Relaxed structures from a DFT study of these cases:
- the reaction Sn(acnac)* + Hacnac(g) → Sn(acnac)2* + H* (on O) (acnac = 4-iminopent-2-en-2-olate) at a top Sn atom (originally bonded to 5 O) on bare rutile SnO2(110)
- a top Sn atom (originally bonded to 5 O) carrying 1 acnac (the surface has 1 H on its O atoms; acnac = 4-iminopent-2-en-2-olate) on bare rutile SnO2(110)
- a top Sn atom (originally bonded to 5 O) carrying 2 acnac (the surface has 2 H on its O atoms; acnac = 4-iminopent-2-en-2-olate) on bare rutile SnO2(110)

They can include metastable forms and reference structures, such as a clean host or a free molecule. Learned potentials proposed many of the starting structures, and made any amorphous part.

A slab (C10H18N2O98Sn48), relaxed in r2SCAN+rVV10 with the first 72 atoms held:
176
Lattice="11.7086 0 0 4.0184 10.9974 0 0 0 32.5" pbc="T T F"
O 7.163 0.916 6
O 9.784 2.749 6
O 12.405 4.582 6
O 3.318 6.415 6
O 5.939 8.248 6
O 8.56 10.081 6
Sn 5.852 0 7.164
Sn 8.473 1.833 7.164
Sn 11.095 3.666 7.164
Sn 13.716 5.498 7.164
Sn 4.628 7.331 7.164
Sn 7.25 9.164 7.164
O 9.682 0.104 7.285
O 4.644 1.728 7.286
O 12.303 1.937 7.285
O 7.265 3.561 7.286
O 3.216 3.77 7.285
O 9.886 5.394 7.286
O 5.837 5.603 7.285
O 12.507 7.226 7.286
O 8.458 7.436 7.285
O 3.42 9.059 7.286
O 11.079 9.269 7.285
O 6.041 10.892 7.286
Sn 11.706 0 7.57
Sn 2.619 1.833 7.57
Sn 5.24 3.666 7.57
Sn 7.861 5.498 7.57
Sn 10.482 7.331 7.57
Sn 13.104 9.164 7.57
O 7.163 0.916 8.616
O 9.784 2.749 8.616
O 12.405 4.582 8.616
O 3.318 6.415 8.616
O 5.939 8.248 8.616
O 8.56 10.08 8.616
O 11.706 0 9.556
O 2.619 1.833 9.556
O 5.24 3.666 9.556
O 7.861 5.499 9.556
O 10.482 7.332 9.556
O 13.103 9.165 9.556
Sn 7.163 0.916 10.634
Sn 9.784 2.749 10.634
Sn 12.405 4.582 10.634
Sn 3.317 6.415 10.634
Sn 5.939 8.248 10.634
Sn 8.56 10.081 10.634
O 9.226 0.756 10.745
O 5.099 1.077 10.744
O 11.847 2.589 10.745
O 7.72 2.91 10.744
O 2.76 4.421 10.745
O 10.341 4.743 10.744
O 5.381 6.254 10.745
O 12.962 6.576 10.744
O 8.002 8.087 10.745
O 3.875 8.409 10.744
O 10.623 9.92 10.745
O 6.496 10.242 10.744
Sn 1.308 0.916 10.898
Sn 3.929 2.749 10.898
Sn 6.551 4.582 10.898
Sn 9.172 6.415 10.898
Sn 11.793 8.248 10.898
Sn 14.414 10.081 10.898
O 11.706 0 12.166
O 2.619 1.833 12.166
O 5.24 3.666 12.166
O 7.861 5.498 12.166
O 10.482 7.331 12.166
O 13.104 9.164 12.166
O 7.178 0.933 12.72
O 9.796 2.742 12.736
O 12.42 4.561 12.743
O 3.318 6.399 12.739
O 5.919 8.237 12.722
O 8.558 10.083 12.71
Sn 5.861 0.006 13.97
Sn 8.494 1.843 14.03
Sn 11.086 3.656 14.029
Sn 2.015 5.504 14.034
Sn 4.61 7.316 14.031
Sn 7.24 9.158 13.971
O 9.646 0.155 14.141
O 4.684 1.675 14.131
O 7.311 3.51 14.13
O 9.927 5.346 14.139
O 5.801 5.655 14.143
O 12.539 7.174 14.144
O 8.41 7.492 14.123
O 3.454 9 14.13
O 11.046 9.334 14.125
O 6.076 10.835 14.133
Sn 2.627 1.82 14.243
O 12.282 1.993 14.188
Sn 5.246 3.668 14.221
O 3.167 3.811 14.187
Sn 7.867 5.496 14.243
Sn 10.47 7.35 14.222
Sn 13.107 9.16 14.248
Sn 15.719 10.992 14.232
O 7.159 0.92 15.315
O 5.934 8.255 15.32
O 8.562 10.077 15.303
O 9.805 2.739 15.399
O 12.371 4.622 15.371
O 3.31 6.404 15.403
H 11.873 5.265 15.91
O 5.288 3.655 16.229
O 10.479 7.35 16.226
O 4.009 10.949 16.245
O 2.694 1.721 16.279
O 7.877 5.499 16.257
O 13.12 9.151 16.266
Sn 7.206 0.928 17.294
Sn 5.915 8.215 17.3
Sn 8.589 10.042 17.284
Sn 9.886 2.786 17.462
O 10.523 4.757 17.48
Sn 3.253 6.325 17.462
O 10.62 9.989 17.541
O 9.221 0.795 17.597
Sn 1.284 0.867 17.589
O 5.153 1.012 17.583
O 11.951 2.648 17.625
Sn 3.987 2.766 17.582
O 7.784 2.856 17.575
O 2.654 4.338 17.551
O 5.349 6.272 17.579
O 12.909 6.429 17.59
O 7.946 8.111 17.554
O 3.907 8.32 17.62
O 6.548 10.17 17.587
Sn 6.588 4.578 17.682
Sn 9.212 6.386 17.673
Sn 11.81 8.227 17.651
Sn 14.414 10.05 17.742
Sn 12.428 4.539 18.456
O 10.36 7.534 18.826
O 2.779 1.63 18.87
O 5.25 3.647 18.851
O 7.903 5.473 18.879
O 13.093 9.119 18.896
O 4.069 10.976 18.873
H 2.371 2.249 19.527
O 10.258 3.087 19.528
O 2.87 5.946 19.554
N 11.642 5.648 20.136
H 12.041 6.581 20.111
H 7.533 2.868 20.231
N 1.415 3.414 20.232
H 5.592 6.015 20.293
H 12.371 2.752 20.421
H 8.58 1.495 20.646
C 9.558 3.386 20.577
C 3.531 5.662 20.61
H 4.636 7.478 20.601
C 8.361 2.542 20.871
C 4.777 6.435 20.894
C 10.786 5.52 21.118
C 2.077 3.729 21.351
C 9.906 4.44 21.396
C 3.084 4.687 21.51
H 9.908 7.387 21.549
H 8.039 2.641 21.907
H 5.066 6.375 21.941
C 10.641 6.721 22.013
H 11.58 7.27 22.096
H 1.702 1.841 22.302
H 9.295 4.57 22.279
H 3.611 4.65 22.453
C 1.717 2.903 22.555
H 12.414 3.175 22.872
H 10.288 6.447 23.006
H 2.399 3.065 23.385

A slab (C10H18N2O98Sn48), relaxed in r2SCAN+rVV10 with the first 72 atoms held:
176
Lattice="11.7086 0 0 4.0184 10.9974 0 0 0 32.5" pbc="T T F"
O 7.163 0.916 6
O 9.784 2.749 6
O 12.405 4.582 6
O 3.318 6.415 6
O 5.939 8.248 6
O 8.56 10.081 6
Sn 5.852 0 7.164
Sn 8.473 1.833 7.164
Sn 11.095 3.666 7.164
Sn 13.716 5.498 7.164
Sn 4.628 7.331 7.164
Sn 7.25 9.164 7.164
O 9.682 0.104 7.285
O 4.644 1.728 7.286
O 12.303 1.937 7.285
O 7.265 3.561 7.286
O 3.216 3.77 7.285
O 9.886 5.394 7.286
O 5.837 5.603 7.285
O 12.507 7.226 7.286
O 8.458 7.436 7.285
O 3.42 9.059 7.286
O 11.079 9.269 7.285
O 6.041 10.892 7.286
Sn 11.706 0 7.57
Sn 2.619 1.833 7.57
Sn 5.24 3.666 7.57
Sn 7.861 5.498 7.57
Sn 10.482 7.331 7.57
Sn 13.104 9.164 7.57
O 7.163 0.916 8.616
O 9.784 2.749 8.616
O 12.405 4.582 8.616
O 3.318 6.415 8.616
O 5.939 8.248 8.616
O 8.56 10.08 8.616
O 11.706 0 9.556
O 2.619 1.833 9.556
O 5.24 3.666 9.556
O 7.861 5.499 9.556
O 10.482 7.332 9.556
O 13.103 9.165 9.556
Sn 7.163 0.916 10.634
Sn 9.784 2.749 10.634
Sn 12.405 4.582 10.634
Sn 3.317 6.415 10.634
Sn 5.939 8.248 10.634
Sn 8.56 10.081 10.634
O 9.226 0.756 10.745
O 5.099 1.077 10.744
O 11.847 2.589 10.745
O 7.72 2.91 10.744
O 2.76 4.421 10.745
O 10.341 4.743 10.744
O 5.381 6.254 10.745
O 12.962 6.576 10.744
O 8.002 8.087 10.745
O 3.875 8.409 10.744
O 10.623 9.92 10.745
O 6.496 10.242 10.744
Sn 1.308 0.916 10.898
Sn 3.929 2.749 10.898
Sn 6.551 4.582 10.898
Sn 9.172 6.415 10.898
Sn 11.793 8.248 10.898
Sn 14.414 10.081 10.898
O 11.706 0 12.166
O 2.619 1.833 12.166
O 5.24 3.666 12.166
O 7.861 5.498 12.166
O 10.482 7.331 12.166
O 13.104 9.164 12.166
O 7.156 0.946 12.721
O 9.783 2.775 12.727
O 3.305 6.41 12.743
O 5.909 8.239 12.725
O 8.544 10.107 12.714
O 12.424 4.585 12.756
Sn 5.853 0.009 13.981
Sn 8.485 1.846 14.002
Sn 11.09 3.684 14.03
Sn 4.602 7.321 14.041
Sn 7.233 9.163 13.969
O 9.641 0.168 14.094
O 12.268 2.003 14.137
Sn 13.722 5.516 14.071
O 5.794 5.651 14.13
O 8.41 7.503 14.09
O 11.035 9.341 14.101
O 6.064 10.835 14.131
Sn 11.692 0.011 14.229
O 4.682 1.684 14.176
Sn 2.607 1.826 14.221
O 7.302 3.514 14.168
Sn 5.242 3.676 14.226
O 3.179 3.81 14.193
O 9.917 5.355 14.162
Sn 7.857 5.517 14.231
O 12.534 7.189 14.172
Sn 10.469 7.353 14.245
O 3.45 9.011 14.163
Sn 13.096 9.178 14.24
O 7.167 0.918 15.33
O 5.956 8.244 15.329
O 8.554 10.082 15.312
O 9.815 2.708 15.353
O 12.418 4.561 15.383
O 3.352 6.365 15.402
O 11.663 0.04 16.245
O 2.61 1.726 16.242
H 12.147 5.055 16.188
O 7.804 5.583 16.236
O 10.389 7.445 16.247
O 13.05 9.294 16.244
O 5.273 3.666 16.279
Sn 7.211 0.918 17.312
Sn 5.921 8.202 17.312
Sn 8.586 10.033 17.29
Sn 9.871 2.829 17.365
O 12.945 6.553 17.403
Sn 3.928 2.703 17.485
O 10.291 4.706 17.496
Sn 3.182 6.396 17.481
O 3.913 8.365 17.507
O 5.129 1.029 17.592
O 7.72 2.871 17.601
Sn 6.599 4.637 17.631
O 5.302 6.267 17.619
O 7.95 8.12 17.628
Sn 11.831 8.196 17.648
O 10.595 9.995 17.624
O 6.555 10.185 17.606
Sn 1.25 0.843 17.66
O 9.231 0.872 17.655
Sn 9.214 6.377 17.692
Sn 14.396 10.068 17.679
O 2.747 4.358 17.758
O 11.845 2.583 17.903
O 2.587 1.917 18.829
O 5.276 3.565 18.894
O 7.811 5.547 18.891
O 10.486 7.368 18.875
O 13.063 9.207 18.868
O 4.074 10.832 18.882
Sn 1.459 3.644 19.259
H 4.761 4.061 19.554
O 3.116 6.187 19.597
H 11.771 5.963 19.678
N 11.826 5.015 20.063
H 4.292 8.528 20.229
H 14.286 8.707 20.47
O 12.409 2.259 20.665
H 8.953 5.758 20.723
C 3.247 6.734 20.747
N 2.98 3.762 20.828
C 10.792 4.706 20.833
H 10.755 0.253 20.895
C 3.466 8.199 20.865
H 3.059 2.78 21.082
H 10.332 6.79 21.121
C 11.234 2.273 21.183
C 10.448 3.412 21.273
C 9.891 5.811 21.288
C 10.768 0.963 21.727
H 9.511 3.331 21.808
C 3.162 4.538 21.894
C 3.193 5.935 21.893
H 3.655 8.501 21.893
H 9.787 1.028 22.194
H 9.657 5.666 22.343
H 11.499 0.589 22.448
H 3.319 6.428 22.846
H 4.343 3.241 23.114
C 3.426 3.83 23.196
H 2.61 3.136 23.413
H 3.535 4.525 24.025

A slab (C10H18N2O98Sn48), relaxed in r2SCAN+rVV10 with the first 72 atoms held:
176
Lattice="11.7086 0 0 4.0184 10.9974 0 0 0 32.5" pbc="T T F"
O 7.163 0.916 6
O 9.784 2.749 6
O 12.405 4.582 6
O 3.318 6.415 6
O 5.939 8.248 6
O 8.56 10.081 6
Sn 5.852 0 7.164
Sn 8.473 1.833 7.164
Sn 11.095 3.666 7.164
Sn 13.716 5.498 7.164
Sn 4.628 7.331 7.164
Sn 7.25 9.164 7.164
O 9.682 0.104 7.285
O 4.644 1.728 7.286
O 12.303 1.937 7.285
O 7.265 3.561 7.286
O 3.216 3.77 7.285
O 9.886 5.394 7.286
O 5.837 5.603 7.285
O 12.507 7.226 7.286
O 8.458 7.436 7.285
O 3.42 9.059 7.286
O 11.079 9.269 7.285
O 6.041 10.892 7.286
Sn 11.706 0 7.57
Sn 2.619 1.833 7.57
Sn 5.24 3.666 7.57
Sn 7.861 5.498 7.57
Sn 10.482 7.331 7.57
Sn 13.104 9.164 7.57
O 7.163 0.916 8.616
O 9.784 2.749 8.616
O 12.405 4.582 8.616
O 3.318 6.415 8.616
O 5.939 8.248 8.616
O 8.56 10.08 8.616
O 11.706 0 9.556
O 2.619 1.833 9.556
O 5.24 3.666 9.556
O 7.861 5.499 9.556
O 10.482 7.332 9.556
O 13.103 9.165 9.556
Sn 7.163 0.916 10.634
Sn 9.784 2.749 10.634
Sn 12.405 4.582 10.634
Sn 3.317 6.415 10.634
Sn 5.939 8.248 10.634
Sn 8.56 10.081 10.634
O 9.226 0.756 10.745
O 5.099 1.077 10.744
O 11.847 2.589 10.745
O 7.72 2.91 10.744
O 2.76 4.421 10.745
O 10.341 4.743 10.744
O 5.381 6.254 10.745
O 12.962 6.576 10.744
O 8.002 8.087 10.745
O 3.875 8.409 10.744
O 10.623 9.92 10.745
O 6.496 10.242 10.744
Sn 1.308 0.916 10.898
Sn 3.929 2.749 10.898
Sn 6.551 4.582 10.898
Sn 9.172 6.415 10.898
Sn 11.793 8.248 10.898
Sn 14.414 10.081 10.898
O 11.706 0 12.166
O 2.619 1.833 12.166
O 5.24 3.666 12.166
O 7.861 5.498 12.166
O 10.482 7.331 12.166
O 13.104 9.164 12.166
O 7.177 0.937 12.721
O 9.781 2.758 12.737
O 12.421 4.562 12.743
O 3.32 6.401 12.736
O 5.925 8.224 12.721
O 8.557 10.088 12.712
Sn 5.86 0.007 13.972
Sn 8.495 1.844 14.03
Sn 11.084 3.658 14.032
Sn 2.015 5.505 14.029
Sn 4.61 7.318 14.028
Sn 7.24 9.16 13.973
O 9.648 0.157 14.141
O 4.689 1.681 14.139
O 9.929 5.349 14.137
O 12.539 7.175 14.144
O 8.414 7.494 14.112
O 3.457 9.003 14.138
O 11.046 9.336 14.122
O 6.07 10.826 14.11
Sn 11.703 -0.001 14.249
Sn 2.617 1.818 14.22
O 12.27 1.995 14.153
O 7.3 3.511 14.167
Sn 5.24 3.663 14.246
O 3.175 3.816 14.191
Sn 7.869 5.502 14.224
O 5.795 5.643 14.173
Sn 10.472 7.353 14.226
Sn 13.108 9.163 14.245
O 7.166 0.916 15.313
O 5.947 8.232 15.315
O 8.562 10.08 15.309
O 9.798 2.745 15.404
O 12.38 4.618 15.369
O 3.308 6.406 15.396
H 11.898 5.263 15.922
O 2.651 1.71 16.214
O 7.893 5.523 16.233
O 10.474 7.362 16.23
O 5.261 3.634 16.309
O 13.113 9.16 16.261
O 4.015 10.981 16.267
Sn 7.215 0.917 17.288
Sn 5.932 8.193 17.294
Sn 8.57 10.065 17.296
Sn 3.228 6.363 17.449
Sn 9.895 2.793 17.469
O 10.51 4.766 17.484
O 9.218 0.81 17.602
O 5.177 1.036 17.566
Sn 3.871 2.685 17.574
O 11.955 2.668 17.617
O 7.763 2.864 17.586
O 2.709 4.372 17.594
Sn 6.623 4.6 17.592
O 5.344 6.243 17.6
O 12.883 6.413 17.559
O 7.963 8.105 17.562
O 3.923 8.326 17.57
O 10.605 9.987 17.558
O 6.535 10.135 17.569
Sn 1.306 0.874 17.673
Sn 9.227 6.396 17.687
Sn 11.808 8.23 17.653
Sn 14.425 10.059 17.726
Sn 12.44 4.529 18.464
O 2.767 1.612 18.825
O 10.379 7.522 18.847
O 5.298 3.567 18.901
O 7.878 5.469 18.859
O 13.105 9.118 18.88
O 4.046 10.96 18.899
O 10.299 3.093 19.528
O 2.88 6.163 19.535
H 4.918 4.013 19.677
N 11.666 5.631 20.148
H 12.089 6.553 20.135
H 7.634 2.727 20.201
N 1.598 3.502 20.19
H 5.629 6.577 20.181
H 1.145 2.595 20.253
C 3.649 5.853 20.526
C 9.609 3.365 20.59
H 8.724 1.434 20.731
H 4.457 7.816 20.668
C 4.779 6.788 20.843
C 8.446 2.478 20.894
C 2.526 3.63 21.092
C 10.817 5.504 21.134
C 3.459 4.704 21.271
C 9.936 4.424 21.407
H 3.599 1.911 21.719
H 9.84 7.293 21.685
H 8.082 2.614 21.911
H 5.128 6.674 21.869
H 1.865 1.798 22.022
C 2.718 2.475 22.038
C 10.68 6.693 22.045
H 11.57 7.321 22.022
H 4.115 4.585 22.125
H 9.336 4.54 22.3
H 2.89 2.823 23.057
H 10.472 6.388 23.07

A slab (C10H18N2O98Sn48), relaxed in r2SCAN+rVV10 with the first 72 atoms held:
176
Lattice="11.7086 0 0 4.0184 10.9974 0 0 0 32.5" pbc="T T F"
O 7.163 0.916 6
O 9.784 2.749 6
O 12.405 4.582 6
O 3.318 6.415 6
O 5.939 8.248 6
O 8.56 10.081 6
Sn 5.852 0 7.164
Sn 8.473 1.833 7.164
Sn 11.095 3.666 7.164
Sn 13.716 5.498 7.164
Sn 4.628 7.331 7.164
Sn 7.25 9.164 7.164
O 9.682 0.104 7.285
O 4.644 1.728 7.286
O 12.303 1.937 7.285
O 7.265 3.561 7.286
O 3.216 3.77 7.285
O 9.886 5.394 7.286
O 5.837 5.603 7.285
O 12.507 7.226 7.286
O 8.458 7.436 7.285
O 3.42 9.059 7.286
O 11.079 9.269 7.285
O 6.041 10.892 7.286
Sn 11.706 0 7.57
Sn 2.619 1.833 7.57
Sn 5.24 3.666 7.57
Sn 7.861 5.498 7.57
Sn 10.482 7.331 7.57
Sn 13.104 9.164 7.57
O 7.163 0.916 8.616
O 9.784 2.749 8.616
O 12.405 4.582 8.616
O 3.318 6.415 8.616
O 5.939 8.248 8.616
O 8.56 10.08 8.616
O 11.706 0 9.556
O 2.619 1.833 9.556
O 5.24 3.666 9.556
O 7.861 5.499 9.556
O 10.482 7.332 9.556
O 13.103 9.165 9.556
Sn 7.163 0.916 10.634
Sn 9.784 2.749 10.634
Sn 12.405 4.582 10.634
Sn 3.317 6.415 10.634
Sn 5.939 8.248 10.634
Sn 8.56 10.081 10.634
O 9.226 0.756 10.745
O 5.099 1.077 10.744
O 11.847 2.589 10.745
O 7.72 2.91 10.744
O 2.76 4.421 10.745
O 10.341 4.743 10.744
O 5.381 6.254 10.745
O 12.962 6.576 10.744
O 8.002 8.087 10.745
O 3.875 8.409 10.744
O 10.623 9.92 10.745
O 6.496 10.242 10.744
Sn 1.308 0.916 10.898
Sn 3.929 2.749 10.898
Sn 6.551 4.582 10.898
Sn 9.172 6.415 10.898
Sn 11.793 8.248 10.898
Sn 14.414 10.081 10.898
O 11.706 0 12.166
O 2.619 1.833 12.166
O 5.24 3.666 12.166
O 7.861 5.498 12.166
O 10.482 7.331 12.166
O 13.104 9.164 12.166
O 7.187 0.932 12.721
O 9.787 2.748 12.743
O 12.421 4.55 12.747
O 3.325 6.395 12.732
O 5.931 8.22 12.717
O 8.562 10.082 12.709
Sn 5.863 0.005 13.965
Sn 8.501 1.84 14.044
Sn 11.082 3.652 14.046
Sn 2.017 5.499 14.021
Sn 4.615 7.317 14.021
Sn 7.245 9.158 13.969
O 4.689 1.679 14.128
O 9.932 5.346 14.128
O 12.54 7.166 14.121
O 8.417 7.491 14.124
O 3.461 9.001 14.128
O 11.047 9.331 14.131
O 6.074 10.825 14.096
O 9.651 0.149 14.159
Sn 2.622 1.813 14.222
O 12.275 1.995 14.169
O 7.303 3.507 14.158
Sn 5.244 3.658 14.247
O 3.176 3.812 14.201
Sn 7.874 5.495 14.224
O 5.798 5.641 14.177
Sn 10.475 7.35 14.228
Sn 13.111 9.151 14.243
Sn 4.018 10.993 14.245
O 7.148 0.922 15.306
O 5.947 8.241 15.307
O 8.558 10.086 15.306
O 9.799 2.752 15.422
O 12.368 4.644 15.387
O 3.305 6.416 15.382
H 11.872 5.333 15.868
O 2.664 1.689 16.22
O 7.908 5.497 16.232
O 10.514 7.309 16.235
O 5.276 3.614 16.306
O 13.124 9.095 16.256
O 4.049 10.961 16.261
Sn 7.211 0.905 17.28
Sn 5.949 8.189 17.284
Sn 8.575 10.058 17.292
Sn 3.258 6.37 17.428
O 9.217 0.774 17.48
Sn 9.885 2.783 17.511
O 2.74 4.38 17.536
O 10.491 4.731 17.533
O 7.977 8.099 17.518
O 10.608 9.971 17.54
O 5.173 1.023 17.585
Sn 3.879 2.679 17.575
O 11.972 2.671 17.621
O 7.752 2.843 17.6
Sn 6.63 4.584 17.597
O 5.362 6.241 17.561
O 12.899 6.405 17.592
O 3.942 8.332 17.553
O 6.541 10.13 17.616
Sn 1.31 0.872 17.683
Sn 9.23 6.384 17.682
Sn 11.813 8.213 17.7
Sn 14.423 10.042 17.671
Sn 12.488 4.533 18.383
O 2.745 1.649 18.841
O 10.36 7.517 18.85
O 5.288 3.576 18.895
O 7.863 5.492 18.855
O 13.113 9.154 18.872
O 15.7 10.99 18.885
O 2.979 6.216 19.496
H 10.247 1.397 19.619
N 10.093 2.407 19.63
H 4.926 4.016 19.683
O 11.37 5.252 19.993
H 5.756 6.641 20.145
N 1.678 3.684 20.169
H 1.196 2.794 20.265
C 3.762 5.957 20.484
H 4.577 7.922 20.523
C 9.689 2.82 20.823
C 4.89 6.904 20.767
C 10.5 5.216 20.923
H 10.175 7.285 21.05
C 2.602 3.795 21.087
C 9.701 4.133 21.304
C 3.57 4.828 21.261
H 8.26 1.338 21.401
H 3.164 1.799 21.493
C 10.432 6.474 21.736
H 9.921 0.905 21.751
C 9.214 1.738 21.758
H 5.212 6.853 21.806
C 2.705 2.63 22.037
H 4.216 4.716 22.121
H 11.426 6.7 22.129
H 9.144 4.293 22.217
H 1.714 2.304 22.356
H 9.714 6.411 22.55
H 9.091 2.094 22.779
H 3.304 2.862 22.914
